Relaxed crystal structures

SrY2F8 (C2/m), relaxed in r2SCAN0:
{"group": "C2/m", "cell": {"a": 6.865, "b": 10.204, "c": 4.182, "beta": 101.8}, "sites": [["Sr", "2a", 0, 0, 0], ["Y", "4h", 0, 0.3219, 0.5], ["F", "4g", 0, 0.2471, 0], ["F", "4i", 0.3795, 0, 0.2074], ["F", "8j", 0.1887, 0.1358, 0.5715]]}

Sr3Y8GeF32 (Pm), relaxed in r2SCAN0:
{"group": "Pm", "cell": {"a": 6.906, "b": 10.253, "c": 8.373, "beta": 101.56}, "sites": [["Sr", "1a", 0, 0, 0], ["Sr", "1a", 0.0267, 0, 0.5044], ["Sr", "1b", 0.5131, 0.5, 0.4674], ["Y", "2c", 0.014, 0.3161, 0.2619], ["Y", "2c", 0.0242, 0.3229, 0.7596], ["Y", "2c", 0.5088, 0.1773, 0.7583], ["Y", "2c", 0.5144, 0.1779, 0.2586], ["Ge", "1b", 0.6101, 0.5, 0.9701], ["F", "1a", 0.3786, 0, 0.1208], ["F", "1a", 0.405, 0, 0.6098], ["F", "1a", 0.6188, 0, 0.9055], ["F", "1a", 0.6458, 0, 0.4004], ["F", "1b", 0.1033, 0.5, 0.3963], ["F", "1b", 0.1237, 0.5, 0.8939], ["F", "1b", 0.8744, 0.5, 0.6195], ["F", "1b", 0.8807, 0.5, 0.0943], ["F", "2c", 0.0401, 0.2489, 0.0145], ["F", "2c", 0.1958, 0.1322, 0.7786], ["F", "2c", 0.2068, 0.136, 0.3168], ["F", "2c", 0.3201, 0.357, 0.6985], ["F", "2c", 0.3256, 0.3584, 0.2516], ["F", "2c", 0.4952, 0.2427, 0.0053], ["F", "2c", 0.5501, 0.2524, 0.5175], ["F", "2c", 0.7056, 0.3613, 0.2865], ["F", "2c", 0.7094, 0.373, 0.8311], ["F", "2c", 0.8251, 0.1353, 0.2091], ["F", "2c", 0.826, 0.1432, 0.7496], ["F", "2c", 0.9898, 0.2445, 0.5074]]}

Sr3Y8MnF32 (Pm), relaxed in r2SCAN0:
{"group": "Pm", "cell": {"a": 6.875, "b": 10.148, "c": 8.347, "beta": 103.36}, "sites": [["Sr", "1a", 0, 0, 0], ["Sr", "1a", 0.031, 0, 0.5106], ["Sr", "1b", 0.5133, 0.5, 0.9792], ["Y", "2c", 0.0016, 0.3197, 0.7605], ["Y", "2c", 0.0216, 0.3238, 0.2647], ["Y", "2c", 0.5074, 0.1813, 0.7628], ["Y", "2c", 0.5197, 0.1799, 0.2694], ["Mn", "1b", 0.5579, 0.5, 0.429], ["F", "1a", 0.3786, 0, 0.1319], ["F", "1a", 0.4103, 0, 0.6095], ["F", "1a", 0.6141, 0, 0.9147], ["F", "1a", 0.6547, 0, 0.4095], ["F", "1b", 0.1105, 0.5, 0.4194], ["F", "1b", 0.1238, 0.5, 0.8986], ["F", "1b", 0.8362, 0.5, 0.6114], ["F", "1b", 0.9097, 0.5, 0.1138], ["F", "2c", 0.0567, 0.2445, 0.0214], ["F", "2c", 0.1916, 0.1307, 0.7752], ["F", "2c", 0.2195, 0.144, 0.3303], ["F", "2c", 0.3141, 0.3603, 0.7304], ["F", "2c", 0.3392, 0.3737, 0.2538], ["F", "2c", 0.4841, 0.249, 0.0149], ["F", "2c", 0.5514, 0.2738, 0.5223], ["F", "2c", 0.7026, 0.3714, 0.2825], ["F", "2c", 0.7141, 0.3546, 0.8396], ["F", "2c", 0.8209, 0.1326, 0.7451], ["F", "2c", 0.8262, 0.1401, 0.2129], ["F", "2c", 0.9799, 0.2474, 0.5066]]}

Sr3Y8CuF32 (Pm), relaxed in r2SCAN0:
{"group": "Pm", "cell": {"a": 6.939, "b": 10.306, "c": 8.386, "beta": 102.46}, "sites": [["Sr", "1a", 0, 0, 0], ["Sr", "1a", 0.0158, 0, 0.5259], ["Sr", "1b", 0.5127, 0.5, 0.9116], ["Y", "2c", 0.0122, 0.3215, 0.7474], ["Y", "2c", 0.0057, 0.3223, 0.2481], ["Y", "2c", 0.5109, 0.1766, 0.7455], ["Y", "2c", 0.5059, 0.1741, 0.2471], ["Cu", "1b", 0.5151, 0.5, 0.3074], ["F", "1a", 0.3793, 0, 0.1041], ["F", "1a", 0.396, 0, 0.5976], ["F", "1a", 0.6201, 0, 0.897], ["F", "1a", 0.6454, 0, 0.3838], ["F", "1b", 0.0984, 0.5, 0.3838], ["F", "1b", 0.1445, 0.5, 0.8968], ["F", "1b", 0.9003, 0.5, 0.6166], ["F", "1b", 0.8719, 0.5, 0.098], ["F", "2c", 0.0386, 0.2512, 0.0042], ["F", "2c", 0.1996, 0.1327, 0.7742], ["F", "2c", 0.1958, 0.1403, 0.2838], ["F", "2c", 0.318, 0.3553, 0.7074], ["F", "2c", 0.3276, 0.3697, 0.236], ["F", "2c", 0.4925, 0.2591, -0.0008], ["F", "2c", 0.5257, 0.2356, 0.4981], ["F", "2c", 0.6953, 0.3674, 0.2945], ["F", "2c", 0.712, 0.3511, 0.7993], ["F", "2c", 0.8299, 0.1309, 0.7281], ["F", "2c", 0.8091, 0.1464, 0.1931], ["F", "2c", 0.9942, 0.2435, 0.4939]]}

Sr3Y8CuF32 (Cm), relaxed in r2SCAN0:
{"group": "Cm", "cell": {"a": 12.046, "b": 10.277, "c": 9.686, "beta": 101.38}, "sites": [["Cu", "2a", 0.0957, 0, 0.9108], ["Sr", "2a", 0.2872, 0, 0.7185], ["Sr", "2a", 0.5222, 0, 0.483], ["Sr", "2a", 0.7761, 0, 0.2311], ["Y", "4b", 0.8779, 0.3208, 0.1271], ["Y", "4b", 0.1239, 0.3242, 0.8764], ["Y", "4b", 0.6245, 0.3236, 0.3727], ["Y", "4b", 0.3716, 0.3238, 0.6212], ["F", "4b", 0, 0.2613, 0.0002], ["F", "4b", 0.2481, 0.2402, 0.7518], ["F", "4b", 0.5068, 0.2515, 0.5117], ["F", "4b", 0.7506, 0.248, 0.2526], ["F", "2a", 0.1412, 0, 0.2531], ["F", "2a", 0.3757, 0, 0.9845], ["F", "2a", 0.6343, 0, 0.742], ["F", "2a", 0.888, 0, 0.4874], ["F", "2a", 0.8532, 0, 0.7421], ["F", "2a", 0.1184, 0, 0.5158], ["F", "2a", 0.3645, 0, 0.2551], ["F", "2a", 0.6108, 0, 0.0061], ["F", "4b", 0.1918, 0.1319, 0.9972], ["F", "4b", 0.9487, 0.142, 0.2492], ["F", "4b", 0.4539, 0.1408, 0.7351], ["F", "4b", 0.7014, 0.1376, 0.4909], ["F", "4b", 0.0437, 0.1294, 0.7752], ["F", "4b", 0.7889, 0.1459, 0.0177], ["F", "4b", 0.3007, 0.1382, 0.511], ["F", "4b", 0.5461, 0.1369, 0.2692]]}

Sr3Y8AgF32 (Cm), relaxed in r2SCAN0:
{"group": "Cm", "cell": {"a": 11.891, "b": 10.116, "c": 9.694, "beta": 101.25}, "sites": [["Ag", "2a", 0.0543, 0, 0.9926], ["Sr", "2a", 0.2508, 0, 0.7315], ["Sr", "2a", 0.5066, 0, 0.506], ["Sr", "2a", 0.7594, 0, 0.2376], ["Y", "4b", 0.8807, 0.3176, 0.1248], ["Y", "4b", 0.1222, 0.321, 0.8713], ["Y", "4b", 0.625, 0.3217, 0.3727], ["Y", "4b", 0.3755, 0.3229, 0.6255], ["F", "4b", -0.0113, 0.223, -0.0188], ["F", "4b", 0.2637, 0.248, 0.7703], ["F", "4b", 0.4891, 0.2442, 0.4847], ["F", "4b", 0.7649, 0.2537, 0.2668], ["F", "2a", 0.1489, 0, 0.2457], ["F", "2a", 0.3757, 0, 0.9854], ["F", "2a", 0.6462, 0, 0.7437], ["F", "2a", 0.8789, 0, 0.4873], ["F", "2a", 0.8758, 0, 0.7605], ["F", "2a", 0.1026, 0, 0.5007], ["F", "2a", 0.3778, 0, 0.2586], ["F", "2a", 0.5946, 0, -0.0052], ["F", "4b", 0.1902, 0.1313, 0.9971], ["F", "4b", 0.9549, 0.1346, 0.2348], ["F", "4b", 0.4559, 0.1331, 0.729], ["F", "4b", 0.6944, 0.1388, 0.4981], ["F", "4b", 0.0603, 0.1402, 0.7436], ["F", "4b", 0.7797, 0.1417, 0.0287], ["F", "4b", 0.2912, 0.1339, 0.5245], ["F", "4b", 0.5598, 0.1416, 0.2426]]}

Sr3Y8CrF32 (Cm), relaxed in r2SCAN0:
{"group": "Cm", "cell": {"a": 12.022, "b": 10.289, "c": 9.681, "beta": 101.36}, "sites": [["Cr", "2a", 0.0846, 0, 0.9214], ["Sr", "2a", 0.2851, 0, 0.7203], ["Sr", "2a", 0.5212, 0, 0.4837], ["Sr", "2a", 0.7757, 0, 0.2311], ["Y", "4b", 0.8778, 0.3202, 0.1267], ["Y", "4b", 0.1244, 0.325, 0.8759], ["Y", "4b", 0.6245, 0.3236, 0.3722], ["Y", "4b", 0.3718, 0.3231, 0.6212], ["F", "4b", -0.0015, 0.2585, -0.0027], ["F", "4b", 0.2502, 0.2409, 0.7542], ["F", "4b", 0.5045, 0.2512, 0.5079], ["F", "4b", 0.7528, 0.2474, 0.2555], ["F", "2a", 0.1411, 0, 0.2502], ["F", "2a", 0.3749, 0, 0.9847], ["F", "2a", 0.6375, 0, 0.7422], ["F", "2a", 0.8863, 0, 0.4874], ["F", "2a", 0.8585, 0, 0.7458], ["F", "2a", 0.1166, 0, 0.5137], ["F", "2a", 0.3653, 0, 0.2552], ["F", "2a", 0.6089, 0, 0.0055], ["F", "4b", 0.1924, 0.1358, 1.001], ["F", "4b", 0.9497, 0.1411, 0.247], ["F", "4b", 0.4545, 0.1383, 0.7331], ["F", "4b", 0.7003, 0.1383, 0.4928], ["F", "4b", 0.044, 0.1333, 0.7724], ["F", "4b", 0.7891, 0.1437, 0.0187], ["F", "4b", 0.2993, 0.1377, 0.512], ["F", "4b", 0.5471, 0.1373, 0.2672]]}

Sr3Y8CrF32 (Pm), relaxed in r2SCAN0:
{"group": "Pm", "cell": {"a": 6.874, "b": 10.149, "c": 8.342, "beta": 103.34}, "sites": [["Sr", "1a", 0, 0, 0], ["Sr", "1a", 0.0324, 0, 0.5073], ["Sr", "1b", 0.5161, 0.5, 0.9811], ["Y", "2c", 0.0035, 0.3181, 0.7587], ["Y", "2c", 0.0239, 0.3241, 0.2628], ["Y", "2c", 0.5087, 0.1814, 0.7604], ["Y", "2c", 0.5215, 0.1805, 0.2671], ["Cr", "1b", 0.5698, 0.5, 0.4375], ["F", "1a", 0.3793, 0, 0.1305], ["F", "1a", 0.4123, 0, 0.6072], ["F", "1a", 0.6142, 0, 0.9127], ["F", "1a", 0.6564, 0, 0.4069], ["F", "1b", 0.1049, 0.5, 0.4188], ["F", "1b", 0.1212, 0.5, 0.8921], ["F", "1b", 0.8273, 0.5, 0.6041], ["F", "1b", 0.9137, 0.5, 0.1109], ["F", "2c", 0.0597, 0.2441, 0.0194], ["F", "2c", 0.1927, 0.1304, 0.772], ["F", "2c", 0.2221, 0.1446, 0.3297], ["F", "2c", 0.3152, 0.3599, 0.7282], ["F", "2c", 0.3405, 0.375, 0.2522], ["F", "2c", 0.4845, 0.2487, 0.0121], ["F", "2c", 0.5549, 0.2745, 0.5203], ["F", "2c", 0.7047, 0.3702, 0.2774], ["F", "2c", 0.7161, 0.3546, 0.8375], ["F", "2c", 0.8223, 0.1321, 0.7439], ["F", "2c", 0.829, 0.1395, 0.2102], ["F", "2c", 0.9794, 0.2473, 0.5043]]}

Sr3Y8CrF32 (P1), relaxed in r2SCAN0:
{"group": "P1", "cell": {"a": 6.882, "b": 10.199, "c": 8.363, "alpha": 88.87, "beta": 103.08, "gamma": 91.04}, "sites": [["Sr", "1a", 0, 0, 0], ["Sr", "1a", 0.0305, -0.0003, 0.5092], ["Sr", "1a", 0.5155, 0.4978, 0.9742], ["Y", "1a", 0.0077, 0.3189, 0.7527], ["Y", "1a", 0.0034, 0.6823, 0.7665], ["Y", "1a", 0.0339, 0.326, 0.2549], ["Y", "1a", 0.0125, 0.6773, 0.2692], ["Y", "1a", 0.5099, 0.1814, 0.76], ["Y", "1a", 0.5086, 0.8213, 0.7628], ["Y", "1a", 0.5304, 0.1745, 0.2607], ["Y", "1a", 0.5063, 0.8174, 0.2675], ["Cr", "1a", 0.5876, 0.4716, 0.4323], ["F", "1a", 0.3782, -0.0001, 0.1275], ["F", "1a", 0.411, 0.0051, 0.6085], ["F", "1a", 0.6153, 0.0022, 0.9136], ["F", "1a", 0.6546, 0.0009, 0.4042], ["F", "1a", 0.0967, 0.4953, 0.4147], ["F", "1a", 0.1238, 0.4963, 0.8936], ["F", "1a", 0.8369, 0.4988, 0.6093], ["F", "1a", 0.9097, 0.5076, 0.1101], ["F", "1a", 0.0684, 0.246, 0.0159], ["F", "1a", 0.0448, 0.7579, 0.0213], ["F", "1a", 0.1911, 0.1315, 0.7686], ["F", "1a", 0.1948, 0.8704, 0.7775], ["F", "1a", 0.2366, 0.1535, 0.3304], ["F", "1a", 0.2009, 0.8656, 0.3209], ["F", "1a", 0.3215, 0.3605, 0.7245], ["F", "1a", 0.311, 0.6431, 0.7316], ["F", "1a", 0.3614, 0.3849, 0.2526], ["F", "1a", 0.3175, 0.6377, 0.2497], ["F", "1a", 0.4796, 0.2442, 0.0073], ["F", "1a", 0.4883, 0.7454, 0.0152], ["F", "1a", 0.5664, 0.2824, 0.517], ["F", "1a", 0.5401, 0.7517, 0.5223], ["F", "1a", 0.7151, 0.357, 0.2553], ["F", "1a", 0.6874, 0.6173, 0.2983], ["F", "1a", 0.7219, 0.3515, 0.8391], ["F", "1a", 0.7086, 0.6442, 0.8291], ["F", "1a", 0.8212, 0.1346, 0.7397], ["F", "1a", 0.8257, 0.8703, 0.7487], ["F", "1a", 0.8435, 0.1333, 0.2084], ["F", "1a", 0.8112, 0.8523, 0.2135], ["F", "1a", 0.9816, 0.248, 0.4978], ["F", "1a", 0.9785, 0.752, 0.5113]]}

Sr3Y8PdF32 (Cm), relaxed in r2SCAN:
{"group": "Cm", "cell": {"a": 12.09, "b": 10.392, "c": 9.76, "beta": 100.94}, "sites": [["Pd", "2a", 0.107, 0, 0.8974], ["Sr", "2a", 0.2895, 0, 0.7175], ["Sr", "2a", 0.521, 0, 0.4838], ["Sr", "2a", 0.7798, 0, 0.2259], ["Y", "4b", 0.8793, 0.3208, 0.1293], ["Y", "4b", 0.1239, 0.3269, 0.8754], ["Y", "4b", 0.6241, 0.3245, 0.3723], ["Y", "4b", 0.3684, 0.3234, 0.6176], ["F", "4b", -0.0063, 0.2698, -0.0091], ["F", "4b", 0.2512, 0.2394, 0.7567], ["F", "4b", 0.4992, 0.2543, 0.5014], ["F", "4b", 0.756, 0.2458, 0.2601], ["F", "2a", 0.148, 0, 0.2587], ["F", "2a", 0.3678, 0, 0.9859], ["F", "2a", 0.6395, 0, 0.744], ["F", "2a", 0.8808, 0, 0.481], ["F", "2a", 0.8564, 0, 0.7378], ["F", "2a", 0.1147, 0, 0.5158], ["F", "2a", 0.3681, 0, 0.2574], ["F", "2a", 0.6096, 0, 0.0052], ["F", "4b", 0.1869, 0.1395, 0.0101], ["F", "4b", 0.9525, 0.1402, 0.2412], ["F", "4b", 0.4571, 0.1381, 0.7256], ["F", "4b", 0.6959, 0.1403, 0.4972], ["F", "4b", 0.0432, 0.1376, 0.7669], ["F", "4b", 0.7876, 0.1472, 0.0191], ["F", "4b", 0.2976, 0.138, 0.5116], ["F", "4b", 0.5484, 0.1382, 0.2669]]}

Sr3Y8CrF32 (P1), relaxed in r2SCAN0:
{"group": "P1", "cell": {"a": 6.932, "b": 7.933, "c": 16.874, "alpha": 129.01, "beta": 102.63, "gamma": 56.32}, "sites": [["Cr", "1a", 0.001, 0.0025, 0.9187], ["Sr", "1a", 0.005, -0.0009, 0.7175], ["Sr", "1a", 0.007, -0.0046, 0.4784], ["Sr", "1a", 0.0022, 0.0015, 0.2263], ["Y", "1a", 0.6758, 0.6392, 0.2828], ["Y", "1a", 0.3143, 0.3603, 0.9652], ["Y", "1a", 0.662, 0.6619, 0.0411], ["Y", "1a", 0.325, 0.3417, 0.7102], ["Y", "1a", 0.6823, 0.6359, 0.5331], ["Y", "1a", 0.3148, 0.3613, 0.2142], ["Y", "1a", 0.6717, 0.6466, 0.7879], ["Y", "1a", 0.3244, 0.3518, 0.4619], ["F", "1a", 0.7437, 0.5111, 0.1266], ["F", "1a", 0.2619, 0.463, 0.8649], ["F", "1a", 0.766, 0.4826, 0.8722], ["F", "1a", 0.2459, 0.518, 0.6324], ["F", "1a", 0.7506, 0.5064, 0.6287], ["F", "1a", 0.2597, 0.5077, 0.379], ["F", "1a", 0.7531, 0.4948, 0.3751], ["F", "1a", 0.25, 0.5088, 0.1278], ["F", "1a", 0.3836, 0.005, 0.0549], ["F", "1a", 0.3579, -0.0086, 0.801], ["F", "1a", 0.382, -0.0053, 0.5515], ["F", "1a", 0.3714, 0.0046, 0.3035], ["F", "1a", 0.6059, 0.0011, 0.9417], ["F", "1a", 0.6273, -0.0078, 0.6953], ["F", "1a", 0.6153, 0.0016, 0.4475], ["F", "1a", 0.6132, 0.0073, 0.2006], ["F", "1a", 0.0548, 0.2692, 0.9692], ["F", "1a", 0.3294, 0.722, 0.8371], ["F", "1a", 0.0538, 0.2856, 0.2222], ["F", "1a", 0.3296, 0.7145, 0.0725], ["F", "1a", 0.0453, 0.2734, 0.7051], ["F", "1a", 0.3308, 0.724, 0.5742], ["F", "1a", 0.0568, 0.2811, 0.4693], ["F", "1a", 0.3221, 0.7339, 0.3275], ["F", "1a", 0.6818, 0.2649, 0.9269], ["F", "1a", 0.9515, 0.7277, 0.7971], ["F", "1a", 0.6663, 0.2823, 0.1841], ["F", "1a", 0.9465, 0.712, 0.0417], ["F", "1a", 0.6635, 0.2827, 0.6792], ["F", "1a", 0.9502, 0.7242, 0.5377], ["F", "1a", 0.6791, 0.2723, 0.4309], ["F", "1a", 0.9448, 0.7289, 0.293]]}

Sr3Y8CuF32 (P1), relaxed in r2SCAN0:
{"group": "P1", "cell": {"a": 6.886, "b": 10.204, "c": 8.361, "alpha": 88.83, "beta": 103.15, "gamma": 91.73}, "sites": [["Sr", "1a", 0, 0, 0], ["Sr", "1a", 0.0268, 0.9959, 0.5116], ["Sr", "1a", 0.5118, 0.4958, 0.9776], ["Y", "1a", 0.0038, 0.3166, 0.754], ["Y", "1a", -0.0018, 0.6803, 0.7712], ["Y", "1a", 0.0392, 0.3253, 0.2587], ["Y", "1a", 0.0063, 0.6754, 0.2733], ["Y", "1a", 0.5068, 0.1797, 0.7647], ["Y", "1a", 0.5052, 0.8194, 0.7659], ["Y", "1a", 0.5341, 0.1706, 0.2653], ["Y", "1a", 0.4996, 0.8137, 0.271], ["Cu", "1a", 0.603, 0.4602, 0.4305], ["F", "1a", 0.3772, 0.9964, 0.1313], ["F", "1a", 0.4061, 0.0039, 0.6125], ["F", "1a", 0.6138, 0.0007, 0.9171], ["F", "1a", 0.6519, -0.0014, 0.4096], ["F", "1a", 0.0944, 0.4944, 0.4181], ["F", "1a", 0.1166, 0.4942, 0.8955], ["F", "1a", 0.8302, 0.4932, 0.6078], ["F", "1a", 0.9051, 0.506, 0.1136], ["F", "1a", 0.07, 0.2465, 0.0189], ["F", "1a", 0.0299, 0.7587, 0.0235], ["F", "1a", 0.1868, 0.1286, 0.7739], ["F", "1a", 0.1927, 0.8681, 0.7846], ["F", "1a", 0.2402, 0.154, 0.3326], ["F", "1a", 0.1956, 0.8644, 0.3246], ["F", "1a", 0.3201, 0.358, 0.731], ["F", "1a", 0.3049, 0.6417, 0.7373], ["F", "1a", 0.3725, 0.3877, 0.2623], ["F", "1a", 0.3034, 0.6389, 0.2399], ["F", "1a", 0.4786, 0.2413, 0.0128], ["F", "1a", 0.4923, 0.7427, 0.0193], ["F", "1a", 0.5725, 0.2827, 0.5208], ["F", "1a", 0.5286, 0.7511, 0.5243], ["F", "1a", 0.7218, 0.3516, 0.2612], ["F", "1a", 0.6774, 0.6077, 0.3063], ["F", "1a", 0.7214, 0.3485, 0.8451], ["F", "1a", 0.7016, 0.6408, 0.8274], ["F", "1a", 0.8165, 0.1328, 0.7417], ["F", "1a", 0.8219, 0.8689, 0.7488], ["F", "1a", 0.8467, 0.1297, 0.2122], ["F", "1a", 0.8061, 0.8481, 0.2246], ["F", "1a", 0.9863, 0.2445, 0.5009], ["F", "1a", 0.9753, 0.7482, 0.5166]]}

Sr3Y8CuF32 (P1), relaxed in r2SCAN:
{"group": "P1", "cell": {"a": 6.299, "b": 12.054, "c": 8.417, "alpha": 96.52, "beta": 98.23, "gamma": 111.96}, "sites": [["Cu", "1a", 0.1191, 0.0242, 0.92], ["Sr", "1a", 0.0006, 0, 0.4677], ["Sr", "1a", 0.0061, 0.5023, -0.0111], ["Sr", "1a", -0.0093, 0.4971, 0.4732], ["Y", "1a", 0.3101, 0.8371, 0.2607], ["Y", "1a", 0.6737, 0.1489, 0.2325], ["Y", "1a", 0.3315, 0.8441, 0.7537], ["Y", "1a", 0.6886, 0.1613, 0.7337], ["Y", "1a", 0.6728, 0.66, 0.2449], ["Y", "1a", 0.68, 0.6691, 0.7515], ["Y", "1a", 0.3068, 0.331, 0.2486], ["Y", "1a", 0.3312, 0.3432, 0.7523], ["F", "1a", 0.3369, 0.1605, 0.082], ["F", "1a", 0.6069, 0.8104, 0.8945], ["F", "1a", 0.3858, 0.2005, 0.5994], ["F", "1a", 0.608, 0.8015, 0.3998], ["F", "1a", 0.2646, 0.919, 0.0114], ["F", "1a", 0.7273, 0.114, -0.0195], ["F", "1a", 0.1905, 0.8471, 0.5], ["F", "1a", 0.8076, 0.1477, 0.4984], ["F", "1a", 0.9481, 0.8366, 0.2209], ["F", "1a", 0.6584, 0.9639, 0.228], ["F", "1a", 0.9609, 0.8716, 0.754], ["F", "1a", 0.6441, 0.9675, 0.6654], ["F", "1a", 0.3377, 0.0314, 0.7493], ["F", "1a", 0.0564, 0.1434, 0.7953], ["F", "1a", 0.3582, 0.0308, 0.3346], ["F", "1a", 0.0462, 0.1557, 0.2772], ["F", "1a", 0.7494, 0.622, -0.0023], ["F", "1a", 0.7661, 0.6343, 0.5042], ["F", "1a", 0.2408, 0.3669, -0.0014], ["F", "1a", 0.2489, 0.3806, 0.5], ["F", "1a", 0.3726, 0.694, 0.1006], ["F", "1a", 0.3649, 0.6847, 0.604], ["F", "1a", 0.6055, 0.2972, 0.3768], ["F", "1a", 0.6227, 0.3087, 0.8968], ["F", "1a", 0.0411, 0.6485, 0.272], ["F", "1a", 0.0539, 0.678, 0.8013], ["F", "1a", 0.3217, 0.5247, 0.2793], ["F", "1a", 0.3396, 0.5326, 0.7978], ["F", "1a", 0.9403, 0.3354, 0.211], ["F", "1a", 0.9617, 0.3431, 0.724], ["F", "1a", 0.6576, 0.4679, 0.2186], ["F", "1a", 0.6763, 0.4762, 0.7124]]}

Sr3Y8CuF32 (P1), relaxed in r2SCAN0:
{"group": "P1", "cell": {"a": 6.89, "b": 7.742, "c": 16.737, "alpha": 129, "beta": 103.18, "gamma": 56.84}, "sites": [["Cu", "1a", 0.1221, 0.9322, 0.9409], ["Sr", "1a", 0.025, -0.0043, 0.7358], ["Sr", "1a", 0.9917, -0.0009, 0.4863], ["Sr", "1a", -0.0073, -0.0028, 0.2374], ["Y", "1a", 0.3119, 0.364, 0.9689], ["Y", "1a", 0.6661, 0.6331, 0.278], ["Y", "1a", 0.3513, 0.3528, 0.715], ["Y", "1a", 0.6664, 0.6254, 0.0307], ["Y", "1a", 0.6805, 0.6426, 0.5337], ["Y", "1a", 0.2995, 0.3571, 0.215], ["Y", "1a", 0.706, 0.6589, 0.7902], ["Y", "1a", 0.3192, 0.3506, 0.4631], ["F", "1a", 0.3234, 0.9875, 0.043], ["F", "1a", 0.3895, 0.0208, 0.8019], ["F", "1a", 0.3657, 0.0094, 0.5595], ["F", "1a", 0.3787, 0.0038, 0.3011], ["F", "1a", 0.5834, 0.0066, 0.9521], ["F", "1a", 0.6009, -0.0106, 0.1887], ["F", "1a", 0.6448, 0.0011, 0.6963], ["F", "1a", 0.6069, -0.0087, 0.4475], ["F", "1a", 0.2577, 0.5831, 0.8974], ["F", "1a", 0.7812, 0.4768, 0.12], ["F", "1a", 0.2306, 0.4973, 0.6243], ["F", "1a", 0.7425, 0.4889, 0.8685], ["F", "1a", 0.8003, 0.5071, 0.631], ["F", "1a", 0.2686, 0.5118, 0.3816], ["F", "1a", 0.7205, 0.5008, 0.3736], ["F", "1a", 0.2121, 0.4898, 0.1218], ["F", "1a", 0.9417, 0.6958, 0.0339], ["F", "1a", 0.6476, 0.277, 0.1795], ["F", "1a", 0.9723, 0.7832, 0.8175], ["F", "1a", 0.6419, 0.2786, 0.9214], ["F", "1a", 0.672, 0.2741, 0.4364], ["F", "1a", 0.9335, 0.7351, 0.2969], ["F", "1a", 0.7034, 0.2701, 0.6684], ["F", "1a", 0.953, 0.7259, 0.5349], ["F", "1a", 0.3615, 0.7143, 0.8043], ["F", "1a", 0.0527, 0.215, 0.9435], ["F", "1a", 0.3388, 0.7108, 0.0919], ["F", "1a", 0.0429, 0.2834, 0.2292], ["F", "1a", 0.0456, 0.2662, 0.4519], ["F", "1a", 0.3049, 0.7337, 0.317], ["F", "1a", 0.0753, 0.311, 0.7355], ["F", "1a", 0.3426, 0.7205, 0.5849]]}
